Relaxed point defects in Li3MgAl7BeTe8Sb4 (P1)

Each is one defect in a periodic cell, named by the atoms that it adds and removes. Nearby atoms may have rearranged, and its site needn't be the most stable one. Unless it was free, the lattice is the bulk crystal's, which may come from another functional.

One interstitial Te atom (Al14Be2Li6Mg2Sb8Te17, charge -3, atomic moments summing to 0.4 μB), relaxed in r2SCAN+rVV10:
49
Lattice="-8.5559 0.0065 7.1359 8.5561 0.0021 7.1363 2.1398 11.4427 0.0069" pbc="T T T"
Li 0.033 1.196 0.199
Sb 2.065 4.801 2.428
Te 0.087 8.802 2.468
Te 4.266 8.304 2.687
Te -0.66 1.468 2.839
Al 1.954 2.186 3.178
Li 2.321 10.275 3.233
Al 0.026 6.286 3.304
Al 4.293 5.864 3.391
Be -2.412 2.824 3.588
Te 2.046 2.603 5.933
Te -1.97 10.158 5.945
Te -6.43 2.745 5.995
Te -2.248 2.747 6.027
Te 6.653 2.677 6.04
Sb 0.013 6.345 6.004
Sb 4.294 6.255 6.06
Sb -4.238 6.593 6.092
Te 6.379 10.137 6.101
Te 2.191 10.157 6.076
Mg 4.345 1.443 6.929
Al -6.365 5.214 6.913
Al 0.065 8.833 6.926
Li -0.104 1.359 7.027
Al 2.123 5.052 6.977
Al -2.178 5.159 7.018
Al 4.24 8.769 6.96
Al 8.547 8.83 6.996
Al 6.441 5.066 7.06
Al -4.298 9.085 7.241
Mg -4.274 1.277 7.32
Te -4.267 11.445 8.667
Te -0.089 9.002 9.543
Sb 2.124 5.271 9.641
Te 4.289 8.927 9.576
Te 4.26 1.553 9.74
Sb -1.964 4.935 9.671
Sb 6.371 5.044 9.715
Te 0.053 1.424 9.753
Te -3.712 1.641 10.025
Li 6.516 10.29 10.368
Li -2.356 10.376 10.369
Al 2.099 2.776 10.515
Al -0.066 6.544 10.464
Al 4.327 6.479 10.533
Li 2.104 10.25 10.455
Be -1.744 2.748 10.698
Te 1.989 10.132 13.14
Sb -0.041 6.396 13.159

One interstitial Sb atom (Al14Be2Li6Mg2Sb9Te16, charge +1), relaxed in r2SCAN+rVV10:
49
Lattice="-8.5559 0.0065 7.1359 8.5561 0.0021 7.1363 2.1398 11.4427 0.0069" pbc="T T T"
Sb 1.492 0.894 1.722
Te -1.172 0.91 2.104
Sb 2.221 5.174 2.497
Te -0.042 8.688 2.54
Te 4.33 8.939 2.547
Be -2.356 2.651 3.427
Al 2.544 2.711 3.368
Al -0.046 6.224 3.376
Al 4.396 6.412 3.368
Li -2.102 10.207 3.403
Li 2.033 10.066 3.485
Te -1.984 2.659 5.846
Te 6.381 2.795 5.903
Te 2.094 2.629 5.981
Sb -4.176 6.389 6.026
Sb 0.028 6.375 6.041
Sb 4.329 6.437 6.043
Te -6.421 2.718 6.227
Te -2.086 10.151 6.15
Te 2.178 10.214 6.194
Te 6.465 10.173 6.213
Al 2.192 5.123 6.92
Al -2.084 5.061 6.961
Al 6.447 5.156 7.001
Al -6.376 5.275 6.982
Al 0.079 8.833 7.04
Mg -4.068 1.368 7.063
Mg 4.335 1.4 7.136
Al -4.227 8.829 7.065
Al 8.593 8.789 7.079
Al 4.28 8.866 7.079
Li -0.012 1.343 7.157
Sb 6.419 4.893 9.638
Sb -2.084 5.042 9.624
Sb 2.176 5.186 9.615
Te 0.029 8.913 9.636
Te 4.318 8.854 9.674
Te -3.792 1.471 9.849
Te 4.123 1.45 9.932
Te -0.053 1.467 9.876
Al -0.005 6.435 10.438
Al 4.386 6.367 10.477
Li 2.186 10.244 10.507
Be -1.94 2.811 10.61
Al 2.015 2.762 10.628
Li -2.052 10.291 10.599
Sb -0.001 6.398 13.13
Te 2.17 9.975 13.215
Li -0.213 1.17 13.607

One interstitial Sb atom (Al14Be2Li6Mg2Sb9Te16, charge +3), relaxed in r2SCAN+rVV10:
49
Lattice="-8.5559 0.0065 7.1359 8.5561 0.0021 7.1363 2.1398 11.4427 0.0069" pbc="T T T"
Sb 2.169 5.146 2.451
Te -0.13 8.8 2.544
Te -0.08 1.62 2.607
Te 4.444 8.802 2.558
Li 2.165 10.54 3.212
Al -0.241 6.187 3.254
Al 4.57 6.19 3.272
Be -2.162 2.654 3.452
Al 2.148 2.66 3.471
Li -2.217 10.284 3.563
Sb 2.166 7.758 4.222
Te 6.513 2.645 5.877
Te -2.052 2.659 5.889
Te -6.475 2.695 6.05
Sb -4.222 6.418 5.996
Sb -0.024 6.38 6.005
Sb 4.361 6.381 6.02
Te 2.117 2.655 6.097
Te 2.168 10.144 6.181
Te 6.474 10.187 6.249
Te -2.147 10.196 6.268
Al -2.187 5.021 6.946
Al 6.515 5.004 6.934
Al -6.39 5.191 6.867
Al 2.168 5.132 6.959
Al -4.31 8.835 7.028
Al 8.637 8.83 7.013
Li -0.038 1.431 7.135
Mg 4.388 1.44 7.122
Li 8.541 1.385 7.097
Mg -4.23 1.47 7.074
Al -0.029 8.832 7.113
Al 4.362 8.834 7.116
Sb -1.959 4.827 9.578
Sb 6.256 4.868 9.567
Sb 2.149 5.108 9.61
Te -0.015 8.865 9.694
Te 4.288 8.876 9.695
Te -0.065 1.332 9.793
Te -4.181 1.483 9.83
Te 4.369 1.391 9.874
Al -0.002 6.37 10.448
Al 2.102 2.614 10.524
Al 4.293 6.383 10.451
Be -2.046 2.586 10.562
Li 2.139 10.21 10.653
Li -2.047 10.36 10.672
Sb -0.006 6.416 13.129
Te 2.165 10.222 13.406

One interstitial Sb atom (Al14Be2Li6Mg2Sb9Te16, charge -1), loosely relaxed in r2SCAN+rVV10:
49
Lattice="-8.5559 0.0065 7.1359 8.5561 0.0021 7.1363 2.1398 11.4427 0.0069" pbc="T T T"
Sb 1.461 0.66 2.272
Te -1.328 0.839 2.354
Sb 2.172 5.039 2.519
Te 4.308 8.64 2.623
Te -0.007 8.651 2.606
Al -0.051 6.181 3.381
Al 4.396 6.177 3.364
Be -2.454 2.629 3.516
Al 2.451 2.628 3.514
Li 2.152 10.067 3.526
Li -2.036 10.265 3.457
Te -2.139 2.621 5.949
Te 6.549 2.753 5.92
Te -6.527 2.766 6.06
Sb -4.204 6.404 6.072
Sb -0.003 6.376 6.061
Sb 4.354 6.42 6.052
Te 2.205 2.674 6.155
Te -2.137 10.177 6.237
Te 2.152 10.184 6.233
Te 6.465 10.21 6.243
Al -2.113 5.04 6.992
Al 6.448 5.108 7.03
Al -6.392 5.208 6.985
Al 2.193 5.192 6.965
Li 8.516 1.314 7.105
Li -0.012 1.383 7.084
Al 0.034 8.842 7.102
Al 8.602 8.837 7.142
Al 4.289 8.866 7.089
Mg -4.371 1.419 7.213
Mg 4.537 1.421 7.248
Al -4.275 8.824 7.16
Sb -2.01 4.949 9.646
Sb 2.141 5.295 9.624
Sb 6.384 4.86 9.683
Te 4.342 8.875 9.703
Te -0.06 8.976 9.71
Te -0.042 1.406 9.795
Te -3.814 1.512 9.923
Te 4.016 1.495 9.963
Al 4.388 6.381 10.519
Al -0.049 6.487 10.503
Be -1.879 2.736 10.611
Al 1.932 2.854 10.571
Li 2.18 10.23 10.612
Li -2.287 10.352 10.596
Sb -0.01 6.438 13.201
Te 2.166 10.116 13.351

One interstitial Sb atom (Al14Be2Li6Mg2Sb9Te16, charge -3), loosely relaxed in r2SCAN+rVV10:
49
Lattice="-8.5559 0.0065 7.1359 8.5561 0.0021 7.1363 2.1398 11.4427 0.0069" pbc="T T T"
Li 0.22 1.14 0.283
Sb 3.237 7.882 2.03
Te 4.342 11.105 2.042
Te -0.345 8.675 2.535
Sb 2.091 4.572 2.597
Te -0.7 1.323 2.882
Li 2.007 10.095 3.244
Al 1.873 1.993 3.26
Al 0.016 6.151 3.323
Al 4.294 5.928 3.353
Be -2.448 2.706 3.617
Sb -4.126 6.431 5.889
Te 2.01 2.478 6.012
Sb 4.366 6.241 6.04
Sb 0.011 6.271 6.017
Te -2.3 2.61 6.071
Te 6.679 2.577 6.077
Te 2.146 10.07 6.066
Te -2.054 10.169 6.06
Te -6.446 2.809 6.155
Te 6.376 10.108 6.194
Al 2.167 4.993 6.905
Al 0.022 8.758 6.95
Mg 4.35 1.407 7.003
Al -2.153 5.033 7.017
Al 6.525 4.995 7.025
Al 4.217 8.724 7
Al -4.244 8.875 7.011
Li -0.164 1.26 7.103
Al 8.562 8.781 7.081
Mg -4.484 1.274 7.434
Al -6.208 5.842 7.412
Sb 2.124 5.043 9.589
Te 4.062 8.79 9.6
Te -0.205 8.865 9.559
Sb -1.967 4.937 9.695
Sb 6.398 4.886 9.659
Te -0.005 1.357 9.826
Te 4.212 1.432 9.807
Te -3.752 1.699 10.072
Al 4.324 6.286 10.382
Al 0.03 6.42 10.488
Li 1.931 10.198 10.525
Li 6.184 10.227 10.483
Li -2.055 10.549 10.603
Al 2.069 2.61 10.715
Be -1.758 2.747 10.743
Sb 0.061 6.371 13.198
Te 2.06 10.119 13.222

One interstitial Sb atom (Al14Be2Li6Mg2Sb9Te16, charge +2, atomic moments summing to 0.5 μB), relaxed in r2SCAN+rVV10:
49
Lattice="-8.5559 0.0065 7.1359 8.5561 0.0021 7.1363 2.1398 11.4427 0.0069" pbc="T T T"
Te -0.164 8.868 2.441
Sb 2.165 5.175 2.471
Te 4.452 8.839 2.481
Te -0.08 1.579 2.63
Li 2.16 10.454 3.133
Al -0.188 6.314 3.303
Al 4.519 6.275 3.347
Be -2.14 2.665 3.481
Al 2.138 2.681 3.453
Li -2.229 10.289 3.486
Sb 2.17 7.777 4.308
Te -2.056 2.632 5.917
Te 6.533 2.607 5.908
Sb -0.065 6.348 6.045
Sb -4.21 6.394 5.995
Te -6.472 2.703 6.061
Te 2.117 2.669 6.086
Sb 4.435 6.332 6.07
Te 2.167 10.13 6.208
Te -2.121 10.189 6.197
Te 6.417 10.197 6.173
Al -6.387 5.21 6.893
Al 2.179 5.154 6.947
Al -2.193 4.997 7
Al 6.541 4.969 7.003
Al -4.284 8.831 6.984
Al 8.583 8.843 6.959
Li 8.564 1.34 7.11
Mg -4.237 1.439 7.073
Li -0.02 1.419 7.13
Mg 4.375 1.426 7.106
Al -0.037 8.807 7.115
Al 4.362 8.798 7.115
Sb -2.029 4.862 9.632
Sb 6.349 4.891 9.633
Sb 2.148 5.112 9.605
Te 4.267 8.849 9.696
Te -0.007 8.855 9.699
Te -0.075 1.364 9.792
Te -4.183 1.493 9.832
Te 4.374 1.423 9.863
Al 4.318 6.349 10.45
Al 2.102 2.627 10.531
Al -0.017 6.349 10.455
Be -2.057 2.619 10.593
Li 2.138 10.229 10.624
Li -2.063 10.348 10.603
Sb -0.012 6.399 13.134
Te 2.162 10.196 13.359

One interstitial Sb atom (Al14Be2Li6Mg2Sb9Te16, charge -2, atomic moments summing to 0.5 μB), loosely relaxed in r2SCAN+rVV10:
49
Lattice="-8.5559 0.0065 7.1359 8.5561 0.0021 7.1363 2.1398 11.4427 0.0069" pbc="T T T"
Li 0.062 1.164 0.211
Sb 3.275 8.037 2.225
Te 4.357 10.918 2.209
Sb 2.158 4.734 2.524
Te -0.367 8.739 2.572
Te -0.632 1.415 2.807
Al 1.95 2.065 3.208
Al 0.034 6.213 3.307
Al 4.383 6.033 3.398
Li 1.89 10.221 3.375
Be -2.406 2.756 3.579
Te 2.05 2.499 5.969
Te -2.247 2.637 6.026
Te 6.628 2.62 6.029
Sb 0.018 6.281 6.006
Sb -4.206 6.411 5.962
Te -6.456 2.624 6.132
Sb 4.34 6.267 6.067
Te -2.098 10.091 6.086
Te 2.135 10.105 6.129
Te 6.414 10.079 6.235
Al 2.159 4.991 6.91
Mg 4.35 1.383 7.008
Al 6.488 5.024 7.033
Al -2.154 5.061 7.001
Al -6.31 5.172 7.018
Al 0.032 8.75 6.981
Al 4.219 8.748 7.028
Li -0.114 1.303 7.083
Al 8.617 8.771 7.136
Al -4.325 8.864 7.087
Mg -4.316 1.216 7.331
Sb 2.145 5.076 9.602
Te -0.206 8.835 9.583
Te 4.044 8.811 9.628
Sb -1.97 4.936 9.669
Sb 6.407 4.944 9.671
Te -0.023 1.37 9.807
Te 4.246 1.449 9.815
Te -3.789 1.637 9.993
Al 4.334 6.324 10.436
Al 0.022 6.4 10.498
Li 1.911 10.205 10.528
Li 6.136 10.259 10.51
Al 2.071 2.629 10.621
Be -1.804 2.755 10.698
Li -2.003 10.488 10.685
Sb 0.041 6.359 13.199
Te 2.063 10.14 13.234

One interstitial Be atom (Al14Be3Li6Mg2Sb8Te16, charge +1, atomic moments summing to 0.3 μB), relaxed in r2SCAN+rVV10:
49
Lattice="-8.5559 0.0065 7.1359 8.5561 0.0021 7.1363 2.1398 11.4427 0.0069" pbc="T T T"
Be 2.135 10.373 1.53
Te 0.155 8.978 2.436
Te 4.158 9.068 2.401
Sb 2.143 5.093 2.452
Te -0.068 1.205 2.61
Al -0.047 6.352 3.273
Al 4.301 6.4 3.262
Be -2.156 2.599 3.393
Al 2.173 2.599 3.351
Li -2.04 10.244 3.408
Li 2.102 10.214 3.963
Te -2.013 2.67 5.843
Te 6.476 2.696 5.888
Te -6.409 2.679 6.039
Te 2.106 2.668 6.008
Sb -4.21 6.369 6.004
Sb 0.014 6.408 5.976
Sb 4.327 6.426 5.964
Te -2.031 10.179 6.147
Te 6.405 10.171 6.167
Te 2.182 10.208 6.533
Al -2.081 5.076 6.937
Al 6.408 5.09 6.948
Al -6.378 5.165 6.933
Al 2.18 5.168 6.885
Al -4.19 8.843 6.919
Al 8.553 8.81 6.945
Mg -4.148 1.43 7.036
Mg 4.348 1.425 7.048
Li 8.528 1.47 7.044
Al 0.037 8.785 7.142
Al 4.322 8.79 7.143
Li -0.013 1.45 7.163
Sb 6.456 4.868 9.595
Sb -2.154 4.975 9.598
Sb 2.159 5.131 9.563
Te -0.092 8.826 9.741
Te 4.425 8.776 9.74
Te -4.117 1.424 9.801
Te -0.105 1.45 9.835
Te 4.338 1.403 9.811
Li 2.182 10.219 10.288
Al -0.046 6.308 10.448
Al 2.102 2.666 10.511
Al 4.379 6.255 10.463
Be -2.106 2.722 10.574
Li -2.194 10.287 10.555
Sb 0 6.358 13.133
Te 2.174 10.238 13.337

One interstitial Al atom (Al15Be2Li6Mg2Sb8Te16, charge +3), relaxed in r2SCAN+rVV10:
49
Lattice="-8.5559 0.0065 7.1359 8.5561 0.0021 7.1363 2.1398 11.4427 0.0069" pbc="T T T"
Sb 2.106 5.172 2.412
Te 4.359 8.844 2.53
Te -0.114 8.91 2.528
Li 2.143 10.305 2.647
Te -0.15 1.498 2.654
Al 4.294 6.343 3.282
Al -0.057 6.41 3.27
Be -2.137 2.748 3.41
Al 2.046 2.709 3.358
Li -2.137 10.387 3.481
Te -2.135 2.749 5.855
Te 6.479 2.721 5.868
Te -6.537 2.71 6.026
Te 2.069 2.746 6.014
Sb -0.046 6.424 5.952
Sb 4.286 6.419 5.958
Sb -4.273 6.454 5.999
Te -2.191 10.249 6.179
Te 6.426 10.252 6.164
Te 2.122 10.27 6.411
Al -2.149 5.124 6.914
Al 6.38 5.114 6.916
Al -6.441 5.2 6.89
Al 2.12 5.225 6.88
Mg -4.263 1.51 7.04
Mg 4.316 1.512 7.025
Li -0.087 1.584 7.043
Al -0.105 8.835 6.958
Al 4.35 8.836 6.952
Li 8.463 1.384 7.094
Al -4.318 8.889 7.065
Al 8.554 8.902 7.063
Al 2.119 10.332 9.144
Sb -2.18 4.952 9.571
Sb 6.439 5 9.568
Sb 2.095 5.148 9.556
Te -0.088 8.931 9.645
Te 4.312 8.922 9.639
Te -0.133 1.441 9.769
Te -4.254 1.497 9.799
Te 4.383 1.495 9.787
Al 2.171 2.664 10.539
Al -0.117 6.286 10.468
Al 4.335 6.27 10.453
Be -2.258 2.709 10.587
Li -2.216 10.388 10.595
Li 2.119 8.021 11.578
Sb -0.055 6.467 13.145
Te 2.125 10.211 13.245

One interstitial Al atom (Al15Be2Li6Mg2Sb8Te16, charge +2, atomic moments summing to 0.5 μB), relaxed in r2SCAN+rVV10:
49
Lattice="-8.5559 0.0065 7.1359 8.5561 0.0021 7.1363 2.1398 11.4427 0.0069" pbc="T T T"
Sb 2.111 5.165 2.414
Te 0.009 8.935 2.458
Te 4.172 8.946 2.458
Te -0.119 1.394 2.625
Al -0.059 6.433 3.233
Al 4.27 6.45 3.244
Al 2.053 2.681 3.329
Be -2.092 2.694 3.375
Li -2.073 10.342 3.426
Li 2.091 10.3 3.586
Te -2.13 2.743 5.83
Te 6.474 2.722 5.862
Sb -0.049 6.434 5.929
Sb 4.292 6.448 5.934
Te -6.52 2.704 6.025
Te 2.078 2.742 5.987
Sb -4.272 6.45 5.982
Te -2.169 10.221 6.156
Te 6.401 10.226 6.153
Te 2.115 10.241 6.471
Al 2.128 5.233 6.85
Al -2.147 5.126 6.898
Al 6.379 5.122 6.899
Al -6.435 5.196 6.892
Mg -4.244 1.479 7.03
Li -0.075 1.539 6.976
Mg 4.315 1.485 7.013
Al -0.089 8.819 7.017
Al 4.324 8.83 7.028
Al -4.36 8.917 6.985
Al 8.584 8.912 6.983
Li 8.469 1.321 7.055
Sb 6.477 4.947 9.547
Sb 2.135 5.209 9.536
Al 2.109 10.451 9.492
Sb -2.252 4.986 9.554
Te -0.141 1.725 9.677
Te -0.163 8.834 9.671
Te 4.384 8.844 9.677
Te -4.234 1.464 9.797
Te 4.361 1.495 9.78
Al -0.147 6.255 10.435
Al 4.409 6.265 10.434
Al 2.166 2.746 10.526
Be -2.273 2.767 10.578
Li -2.28 10.318 10.559
Li 2.119 7.959 11.4
Te 2.114 10.203 13.042
Sb -0.045 6.45 13.119

Te in place of one Li atom (Al14Be2Li5Mg2Sb8Te17, charge +3), relaxed in r2SCAN+rVV10:
48
Lattice="-8.5559 0.0065 7.1359 8.5561 0.0021 7.1363 2.1398 11.4427 0.0069" pbc="T T T"
Sb 2.135 5.146 2.358
Te -0.154 1.726 2.563
Te -0.45 8.707 2.554
Te 2.153 10.129 2.928
Al 2.187 2.712 3.419
Al 4.356 6.137 3.366
Al -0.051 6.201 3.374
Be -2.257 2.73 3.503
Te 6.472 2.667 5.843
Te -2.074 2.668 5.903
Sb -4.236 6.372 5.913
Te -6.482 2.679 5.994
Te 2.058 2.659 6.041
Sb -0.025 6.347 6.014
Sb 4.308 6.329 6.006
Te 2.143 10.172 5.957
Te 6.431 10.204 6.141
Te -2.158 10.202 6.158
Al -6.414 5.175 6.814
Al -2.163 5.068 6.931
Al 2.14 5.141 6.934
Al 6.452 5.05 6.901
Al -0.02 8.81 6.919
Al 4.309 8.794 6.903
Mg -4.244 1.464 7.037
Mg 4.339 1.462 7.043
Li 8.503 1.461 7.012
Al 8.441 8.739 7.043
Li -0.063 1.354 7.082
Al -4.159 8.72 7.051
Te 0.136 8.905 9.532
Te 4.209 8.855 9.522
Sb -2.079 4.913 9.573
Sb 6.405 4.939 9.559
Sb 2.116 5.102 9.576
Te -3.822 8.642 9.68
Te -0.107 1.299 9.794
Te -4.183 1.481 9.789
Te 4.348 1.471 9.802
Al 4.306 6.348 10.361
Al -0.045 6.404 10.353
Be -2.064 2.649 10.529
Al 2.05 2.626 10.48
Li -1.887 10.369 10.569
Li 6.146 10.392 10.603
Li 2.185 10.232 10.824
Sb -0.032 6.391 13.048
Te 2.147 10.157 13.894

Te in place of one Li atom (Al14Be2Li5Mg2Sb8Te17, charge -1), loosely relaxed in r2SCAN+rVV10:
48
Lattice="-8.5559 0.0065 7.1359 8.5561 0.0021 7.1363 2.1398 11.4427 0.0069" pbc="T T T"
Sb 2.053 4.929 2.496
Te 4.161 8.582 2.541
Te -0.068 8.808 2.575
Te 3.239 0.224 2.678
Te -0.461 1.281 2.695
Al 1.815 2.355 3.341
Al 4.329 6.101 3.321
Al -0.044 6.309 3.34
Be -2.268 2.659 3.458
Li 2.112 10.123 3.459
Te -2.127 2.613 5.91
Te 2.103 2.575 6.01
Te 6.606 2.62 5.983
Sb -4.205 6.32 6.041
Sb 0.024 6.342 6.031
Sb 4.349 6.304 6.012
Te -6.425 2.606 6.069
Te 6.485 10.034 6.09
Te -2.101 10.054 6.156
Te 2.187 10.098 6.201
Al 2.181 5.075 6.912
Mg 4.375 1.278 6.954
Al -2.077 5.013 6.983
Al 6.475 5.042 6.989
Al -6.373 5.095 6.967
Al 4.329 8.771 7.033
Li -0.049 1.292 7.075
Al -4.278 8.744 7.101
Al 0.076 8.775 7.122
Al 8.605 8.798 7.115
Li 8.599 1.241 7.2
Mg -4.237 1.256 7.197
Te -3.749 2.558 9.63
Sb 6.429 4.919 9.649
Sb 2.166 5.126 9.601
Sb -1.898 5.067 9.661
Te 4.221 8.801 9.65
Te -0.215 8.994 9.697
Te 0.046 1.337 9.792
Te 4.306 1.42 9.764
Al 2.135 2.644 10.549
Al 4.37 6.317 10.476
Al 0.109 6.557 10.502
Li 6.341 10.217 10.544
Li 2.063 10.159 10.603
Be -1.642 2.78 10.699
Sb 0.042 6.375 13.184
Te 2.185 10.111 13.359

Te in place of one Li atom (Al14Be2Li5Mg2Sb8Te17, charge -3), relaxed in r2SCAN+rVV10:
48
Lattice="-8.5559 0.0065 7.1359 8.5561 0.0021 7.1363 2.1398 11.4427 0.0069" pbc="T T T"
Li 0.079 1.182 0.245
Sb 2.122 4.778 2.457
Te 0.122 8.771 2.525
Sb -2.149 5.024 2.606
Te 4.318 8.37 2.684
Te -0.542 1.5 2.931
Al 2.116 2.171 3.196
Al 0.065 6.255 3.347
Li 2.359 10.271 3.266
Al 4.327 5.924 3.374
Be -2.353 2.81 3.65
Te 2.121 2.56 6
Te -6.377 2.728 5.999
Sb 0.048 6.317 6.046
Te -1.994 10.072 6.037
Te 6.679 2.649 6.094
Te -2.207 2.703 6.089
Sb 4.353 6.264 6.06
Sb -4.198 6.538 6.107
Te 2.213 10.113 6.121
Te 6.458 10.096 6.077
Al -6.334 5.179 6.931
Mg 4.41 1.346 6.989
Al 2.188 5.044 6.957
Al 0.104 8.786 7.046
Al 4.324 8.779 6.987
Al 8.579 8.799 7.048
Li -0.052 1.317 7.076
Al 6.485 5.047 7.08
Al -2.138 5.118 7.062
Al -4.242 9.006 7.278
Mg -4.237 1.249 7.38
Te -6.391 0.071 8.661
Sb 2.159 5.225 9.626
Te 4.279 8.902 9.608
Te -0.199 8.998 9.621
Sb -1.942 4.926 9.712
Te 0.057 1.398 9.809
Te 4.329 1.5 9.802
Te -3.701 1.59 10.1
Li 6.512 10.227 10.429
Al 2.138 2.735 10.528
Al 4.353 6.446 10.544
Al -0.023 6.541 10.466
Li 2.055 10.19 10.483
Be -1.753 2.751 10.753
Sb 0.005 6.373 13.178
Te 2.099 10.06 13.213

Te in place of one Li atom (Al14Be2Li5Mg2Sb8Te17, charge +2, atomic moments summing to 0.6 μB), relaxed in r2SCAN+rVV10:
48
Lattice="-8.5559 0.0065 7.1359 8.5561 0.0021 7.1363 2.1398 11.4427 0.0069" pbc="T T T"
Sb 2.153 5.168 2.436
Te -0.029 8.842 2.509
Te 4.278 8.863 2.536
Te -0.098 1.414 2.936
Al -0.041 6.355 3.334
Al 4.352 6.361 3.316
Al 2.268 2.725 3.377
Li -2.147 10.222 3.42
Be -2.238 2.729 3.499
Li 2.112 10.096 3.508
Te 6.207 2.831 5.82
Te -2.089 2.682 5.936
Te 2.049 2.634 6.019
Sb -4.237 6.379 5.968
Sb -0.001 6.4 6.01
Sb 4.279 6.396 5.996
Te -6.573 2.649 6.109
Te 6.408 10.104 6.13
Te -2.107 10.154 6.159
Te 2.137 10.203 6.215
Al -6.382 5.141 6.905
Al 2.139 5.133 6.925
Mg -4.279 1.406 7.015
Al -2.117 5.107 6.951
Al 6.419 5.201 7.029
Mg 4.246 1.279 7.135
Al 8.492 8.719 7.063
Al -4.155 8.768 7.102
Al 0.046 8.83 7.062
Al 4.228 8.828 7.054
Li -0.083 1.331 7.166
Te 7.609 0.826 7.46
Sb -2.134 4.973 9.611
Sb 2.154 5.122 9.592
Sb 6.429 4.958 9.657
Te -0.015 8.849 9.659
Te 4.289 8.864 9.651
Te -4.141 1.403 9.794
Te -0.089 1.44 9.85
Te 4.336 1.432 9.887
Al -0.04 6.354 10.415
Al 4.332 6.373 10.425
Li 2.132 10.263 10.422
Be -2.084 2.689 10.457
Li -2.133 10.222 10.528
Al 2.095 2.684 10.603
Sb -0.001 6.34 13.101
Te 2.162 9.882 13.196

Te in place of one Li atom (Al14Be2Li5Mg2Sb8Te17, charge -2, atomic moments summing to 0.5 μB), loosely relaxed in r2SCAN+rVV10:
48
Lattice="-8.5559 0.0065 7.1359 8.5561 0.0021 7.1363 2.1398 11.4427 0.0069" pbc="T T T"
Li 0.095 1.221 0.171
Te 2.828 0.103 2.5
Sb 2.006 4.91 2.487
Te 4.238 8.337 2.568
Te 0.037 8.865 2.594
Te -0.582 1.338 2.762
Al 1.784 2.344 3.286
Al 4.36 5.851 3.294
Li 2.375 10.212 3.32
Al -0.032 6.359 3.355
Be -2.349 2.725 3.509
Te -2.204 2.606 5.957
Te 2.069 2.571 5.99
Te 6.646 2.602 6.014
Sb -4.191 6.318 6.042
Sb 4.357 6.254 5.99
Te -6.443 2.632 6.059
Sb 0.01 6.341 6.05
Te -2.105 10.06 6.149
Te 2.211 10.079 6.121
Te 6.497 10.067 6.059
Mg 4.362 1.32 6.938
Al 2.176 5.067 6.92
Li -0.079 1.272 7.049
Al -2.085 4.991 7.035
Al 6.494 5.033 6.995
Al -6.379 5.118 6.961
Al 4.343 8.752 6.966
Al 0.09 8.8 7.101
Al 8.605 8.82 7.127
Al -4.248 8.716 7.16
Mg -4.319 1.236 7.323
Sb 2.155 5.177 9.611
Te 4.277 8.814 9.599
Te -3.769 2.506 9.714
Sb -1.792 5.023 9.698
Sb 6.44 4.965 9.663
Te -0.162 9.114 9.674
Te 0.043 1.313 9.783
Te 4.255 1.482 9.754
Al 2.081 2.687 10.546
Al 4.374 6.34 10.476
Al 0.101 6.665 10.482
Li 6.395 10.252 10.515
Li 2.145 10.158 10.631
Be -1.632 2.767 10.705
Sb 0.04 6.408 13.176
Te 2.22 10.103 13.396

Te in place of one Li atom (Al14Be2Li5Mg2Sb8Te17, charge -4, atomic moments summing to 0.4 μB), relaxed in r2SCAN+rVV10:
48
Lattice="-8.5559 0.0065 7.1359 8.5561 0.0021 7.1363 2.1398 11.4427 0.0069" pbc="T T T"
Li 0.081 1.153 0.231
Sb 2.104 4.751 2.468
Te 0.128 8.778 2.516
Sb -2.152 5.03 2.618
Te 4.324 8.319 2.735
Te -0.607 1.455 2.877
Al 2.081 2.108 3.204
Al 0.075 6.256 3.348
Li 2.384 10.258 3.273
Al 4.311 5.878 3.403
Be -2.366 2.8 3.626
Te 2.104 2.567 5.953
Te -6.366 2.729 6.011
Te -1.918 10.11 5.983
Te -2.206 2.715 6.071
Te 6.69 2.654 6.08
Sb 4.328 6.237 6.091
Sb 0.059 6.317 6.052
Sb -4.192 6.572 6.148
Te 2.234 10.117 6.13
Te 6.434 10.091 6.073
Mg 4.392 1.362 6.937
Al 2.171 5.014 7.024
Al -6.33 5.19 6.952
Al 0.114 8.795 7.027
Al 4.319 8.756 6.993
Al 8.561 8.815 7.038
Li -0.047 1.329 7.061
Al 6.476 5.045 7.092
Al -2.133 5.129 7.068
Al -4.236 9.061 7.313
Mg -4.221 1.219 7.38
Te -4.24 11.435 8.664
Te 4.302 8.911 9.62
Te -0.199 9.016 9.603
Sb -1.932 4.925 9.72
Sb 2.152 5.276 9.686
Te 0.089 1.408 9.798
Te 4.298 1.539 9.761
Te -3.66 1.574 10.068
Li 6.543 10.265 10.403
Al 2.137 2.773 10.538
Al -0.041 6.569 10.491
Li 2.055 10.194 10.466
Al 4.359 6.465 10.588
Be -1.729 2.737 10.729
Sb -0.004 6.375 13.197
Te 2.04 10.07 13.175

Te in place of one Mg atom (Al14Be2Li6MgSb8Te17, charge +2), loosely relaxed in r2SCAN+rVV10:
48
Lattice="-8.5559 0.0065 7.1359 8.5561 0.0021 7.1363 2.1398 11.4427 0.0069" pbc="T T T"
Sb 2.147 5.146 2.447
Te 4.263 8.847 2.504
Te -0.004 8.866 2.527
Te -0.086 1.38 2.674
Al 2.091 2.662 3.309
Al -0.031 6.38 3.316
Al 4.351 6.358 3.275
Be -1.987 2.734 3.428
Li -2.156 10.184 3.391
Li 2.145 10.201 3.438
Te -2.05 2.66 5.893
Te 6.62 2.769 5.911
Te 1.85 2.751 6.037
Sb -4.235 6.4 6.012
Sb -0.046 6.405 5.996
Sb 4.299 6.375 5.965
Te -6.447 2.636 6.074
Te 6.422 9.846 6.051
Te 2.139 10.139 6.162
Te -2.14 10.173 6.154
Al -6.382 5.151 6.912
Te 4.307 1.411 7.006
Al -2.143 5.08 6.955
Al 6.421 5.21 7.024
Al 2.128 5.255 6.957
Al -4.295 8.836 7.045
Al 0.013 8.837 7.041
Li 8.567 1.223 7.138
Mg -4.182 1.371 7.11
Al 4.181 8.773 7.083
Al 8.655 8.753 7.082
Li -0.139 1.191 7.196
Sb -2.128 4.947 9.617
Sb 2.153 5.153 9.609
Te -0.007 8.855 9.64
Sb 6.442 4.985 9.652
Te 4.258 8.846 9.665
Te -4.182 1.422 9.904
Te -0.127 1.388 9.872
Te 4.41 1.493 9.956
Al -0.061 6.37 10.419
Be -2.122 2.69 10.527
Al 4.349 6.36 10.479
Li -2.153 10.2 10.451
Al 2.021 2.702 10.554
Li 2.12 10.192 10.588
Sb 0.011 6.357 13.103
Te 2.137 10.137 13.306
